Relaxed surfaces of Cr3GeN (P-421m)

Miller indices refer to the conventional cell with roughly a = 5.5 Å, c = 4.0 Å. A slab's termination, or an adsorbate's site, needn't be the most stable one. Unless it was free, the lattice is the bulk crystal's, which may come from another functional.

A (001) slab (24 Cr, 8 Ge and 8 N atoms, net moment 0.4 μB), relaxed in r2SCAN with the first 17 atoms held:
40
Lattice="5.5829 0 0 0 5.5829 0 0 0 28.8555" pbc="T T F"
Cr 0 0 11.372
Cr 2.791 2.791 11.372
Ge 2.791 0 11.571
Cr 1.192 1.599 13.123
Cr 4.391 3.984 13.123
N 0 0 13.387
N 2.791 2.791 13.387
Cr 3.984 1.192 13.652
Cr 1.599 4.391 13.652
Ge 0 2.791 15.203
Cr 0 0 15.403
Cr 2.791 2.791 15.403
Ge 2.791 0 15.603
Cr 1.192 1.599 17.155
Cr 4.391 3.984 17.155
N 0 0 17.419
N 2.791 2.791 17.419
Cr 0 0 7.36
Ge 0 2.791 7.357
Cr 2.791 2.791 7.36
Ge 2.791 0 7.496
Cr 1.31 1.482 9.179
Cr 4.273 4.101 9.179
N 0 0 9.366
N 2.791 2.791 9.366
Cr 4.075 1.284 9.583
Cr 1.508 4.299 9.583
Ge 0 2.791 11.169
Cr 3.98 1.189 17.661
Cr 1.603 4.394 17.661
Ge 0 2.791 19.28
Cr 0 0 19.436
Cr 2.791 2.791 19.436
Ge 2.791 0 19.597
Cr 1.271 1.521 21.224
Cr 4.312 4.062 21.224
Cr 4.075 1.283 21.436
Cr 1.508 4.3 21.436
N 0 0 21.537
N 2.791 2.791 21.537

A (110) slab (36 Cr, 12 Ge and 12 N atoms), relaxed in r2SCAN with the first 20 atoms held:
60
Lattice="7.8954 0 0 0 8.0634 0 0 0 24.4374" pbc="T T F"
Cr 1.974 2.28 11.088
Cr 1.974 6.312 11.088
Cr 0 0 11.376
Cr 3.948 0 11.376
N 0 2.016 11.376
N 3.948 2.016 11.376
Cr 0 4.032 11.376
Cr 3.948 4.032 11.376
N 0 6.048 11.376
N 3.948 6.048 11.376
Cr 5.922 2.28 11.664
Cr 5.922 6.312 11.664
Ge 5.922 0.2 13.35
Cr 0.288 1.751 13.35
Cr 3.66 1.751 13.35
Ge 1.974 3.832 13.35
Ge 5.922 4.232 13.35
Cr 0.288 5.783 13.35
Cr 3.66 5.783 13.35
Ge 1.974 7.864 13.35
N 0.018 1.976 7.367
N 3.93 1.976 7.367
Cr 5.922 2.228 7.383
N 0.018 6.008 7.367
N 3.93 6.008 7.367
Cr 5.922 6.259 7.383
Cr 0.002 0.006 7.456
Cr 3.945 0.006 7.456
Cr 0.002 4.038 7.456
Cr 3.945 4.038 7.456
Cr 1.974 2.242 7.737
Cr 1.974 6.274 7.737
Ge 1.974 0.167 9.401
Cr 4.176 1.78 9.398
Cr 7.668 1.78 9.398
Ge 5.922 3.879 9.431
Ge 1.974 4.199 9.401
Cr 4.176 5.811 9.398
Cr 7.668 5.811 9.398
Ge 5.922 7.91 9.431
Cr 5.922 2.261 15.058
Cr 5.922 6.293 15.058
N 3.95 1.999 15.319
N 7.894 1.999 15.319
N 3.95 6.031 15.319
N 7.894 6.031 15.319
Cr 0.021 4.016 15.353
Cr 3.926 4.016 15.353
Cr 0.021 8.048 15.353
Cr 3.926 8.048 15.353
Cr 1.974 2.218 15.527
Cr 1.974 6.25 15.527
Ge 1.974 0.153 17.277
Cr 4.17 1.802 17.314
Cr 7.673 1.802 17.314
Ge 5.922 3.857 17.265
Ge 1.974 4.184 17.277
Cr 4.17 5.834 17.314
Cr 7.673 5.834 17.314
Ge 5.922 7.889 17.265

A (100) slab (24 Cr, 8 Ge and 8 N atoms), relaxed in r2SCAN with the first 16 atoms held:
40
Lattice="5.5829 0 0 0 8.0634 0 0 0 25.0385" pbc="T T F"
Cr 2.791 0 11.124
Ge 0 0.2 11.124
N 2.791 2.016 11.124
Cr 2.791 4.032 11.124
Ge 0 4.232 11.124
N 2.791 6.048 11.124
Cr 1.192 2.28 12.316
Cr 1.192 6.312 12.316
Cr 3.984 1.751 12.723
Cr 3.984 5.783 12.723
Cr 0 0 13.915
N 0 2.016 13.915
Ge 2.791 3.832 13.915
Cr 0 4.032 13.915
N 0 6.048 13.915
Ge 2.791 7.864 13.915
Cr 3.933 1.816 7.353
Cr 3.933 5.847 7.353
N 0.005 2.013 8.357
Ge 2.828 3.851 8.404
Cr 0.077 3.981 8.35
N 0.005 6.045 8.357
Ge 2.828 7.883 8.404
Cr 0.077 8.012 8.35
Cr 1.614 1.78 9.462
Cr 1.614 5.812 9.462
Cr 4.408 2.252 9.971
Cr 4.408 6.283 9.971
Cr 1.617 1.78 15.067
Cr 1.617 5.812 15.067
Cr 4.405 2.251 15.577
Cr 4.405 6.283 15.577
Ge 0.037 0.18 16.634
Ge 0.037 4.212 16.634
Cr 2.868 0.051 16.688
N 2.796 2.019 16.681
Cr 2.868 4.083 16.688
N 2.796 6.05 16.681
Cr 1.142 2.216 17.686
Cr 1.142 6.248 17.686

A (210) slab (60 Cr, 20 Ge and 20 N atoms, net moment 0.9 μB), relaxed in r2SCAN with the first 34 atoms held:
100
Lattice="8.0634 0 0 0 12.4838 0 0 0 26.7638" pbc="T T F"
Cr 2.28 8.206 11.236
Cr 6.312 8.206 11.236
Cr 1.751 1.599 11.418
Cr 5.783 1.599 11.418
Ge 0.2 3.745 12.134
Ge 4.232 3.745 12.134
Cr 0 9.987 12.134
N 2.016 9.987 12.134
Cr 4.032 9.987 12.134
N 6.048 9.987 12.134
Cr 1.751 5.891 12.849
Cr 5.783 5.891 12.849
Cr 2.28 11.769 13.031
Cr 6.312 11.769 13.031
Cr 0 1.248 13.382
N 2.016 1.248 13.382
Cr 4.032 1.248 13.382
N 6.048 1.248 13.382
Ge 3.832 7.49 13.382
Ge 7.864 7.49 13.382
Cr 2.28 3.212 13.733
Cr 6.312 3.212 13.733
Cr 1.751 9.09 13.915
Cr 5.783 9.09 13.915
Cr 0 4.994 14.63
N 2.016 4.994 14.63
Cr 4.032 4.994 14.63
N 6.048 4.994 14.63
Ge 0.2 11.235 14.63
Ge 4.232 11.235 14.63
Cr 1.751 0.897 15.346
Cr 5.783 0.897 15.346
Cr 2.28 6.775 15.528
Cr 6.312 6.775 15.528
Cr 0.044 7.494 7.249
Cr 4.074 7.51 7.235
N 2.028 7.697 7.223
N 6.063 7.69 7.237
Ge 4.136 1.421 7.292
Cr 2.058 3.352 7.822
Cr 5.684 3.434 7.939
Cr 2.247 9.319 8.146
Cr 6.241 9.292 8.198
N 6.006 11.244 8.341
N 1.945 11.255 8.327
Cr 4.027 11.352 8.288
Ge 7.933 4.935 8.367
Ge 3.863 5.125 8.404
Cr 8.053 11.214 8.456
Cr 2.171 0.655 8.794
Cr 6.259 0.669 8.772
Cr 1.804 6.645 8.902
Cr 5.885 6.594 8.887
N 1.982 2.489 9.638
N 6.029 2.507 9.645
Cr 8.041 2.525 9.6
Cr 3.999 2.473 9.734
Ge 0.18 8.742 9.65
Ge 4.192 8.784 9.654
Cr 1.806 10.859 10.343
Cr 5.776 10.898 10.348
Cr 2.25 4.309 10.484
Cr 6.317 4.291 10.524
Ge 7.876 0.011 10.84
Ge 3.827 0.002 10.911
Cr 0.014 6.229 10.866
Cr 4.044 6.245 10.869
N 6.061 6.248 10.882
N 2.029 6.254 10.889
Ge 7.852 2.488 15.847
Ge 3.845 2.466 15.915
N 2.001 8.727 15.894
N 6.033 8.719 15.896
Cr 8.059 8.729 15.949
Cr 4.026 8.757 15.869
Cr 2.273 10.698 16.22
Cr 6.271 10.663 16.288
Cr 1.752 3.998 16.353
Cr 5.833 4.127 16.39
Cr 8.033 0.032 17.002
N 6.016 -0.001 17.107
N 1.997 12.464 17.109
Cr 4.011 12.457 17.127
Ge 4.123 6.297 17.296
Cr 6.142 1.83 17.946
Cr 2.083 8.425 17.896
Cr 5.745 8.37 17.864
Cr 2.236 1.797 17.981
Cr 1.69 5.66 18.243
Cr 3.984 3.822 18.272
N 1.925 3.704 18.39
N 5.94 3.683 18.433
Cr 6.402 5.57 18.375
Ge 7.919 9.853 18.435
Ge 3.943 10.163 18.396
Cr 8.039 3.452 18.515
Ge 7.992 7.409 18.716
Cr 1.666 11.539 18.819
Cr 6.1 11.661 18.926
Ge 0.073 1.018 19.461
